Relaxed structures: Sb2Te3 on GaS

In the stack, the two sheets are strained by up to about 3% to share a cell.

The stack (Ga8S8Sb6Te9), relaxed in r2SCAN+rVV10:
31
Lattice="7.267 0 0 -3.6335 6.2934 0 0 0 29.5697" pbc="T T F"
S 0.001 2.098 7.033
S 3.634 2.098 7.027
S -1.817 5.243 7.029
S 1.815 5.246 7.031
Ga 3.631 0.002 8.081
Ga 1.82 3.148 8.079
Ga 5.45 3.145 8.08
Ga 3.634 6.292 8.079
Ga 3.627 0.004 10.521
Ga 1.825 3.15 10.518
Ga 5.448 3.144 10.52
Ga 3.634 6.289 10.518
S 0.01 2.096 11.551
S 3.635 2.099 11.582
S -1.821 5.237 11.572
S 1.809 5.252 11.563
Te 2.74 0.18 15.139
Te 2.743 4.354 15.143
Te -0.919 2.271 15.151
Sb 0.311 0.167 16.876
Sb 3.944 2.268 16.868
Sb 0.309 4.367 16.875
Te 5.157 0.167 18.879
Te 1.517 2.267 18.88
Te -2.111 4.369 18.876
Sb 2.733 0.171 20.885
Sb -0.9 2.267 20.884
Sb 2.731 4.366 20.884
Te 0.31 0.17 22.609
Te 3.943 2.267 22.61
Te 0.311 4.365 22.609
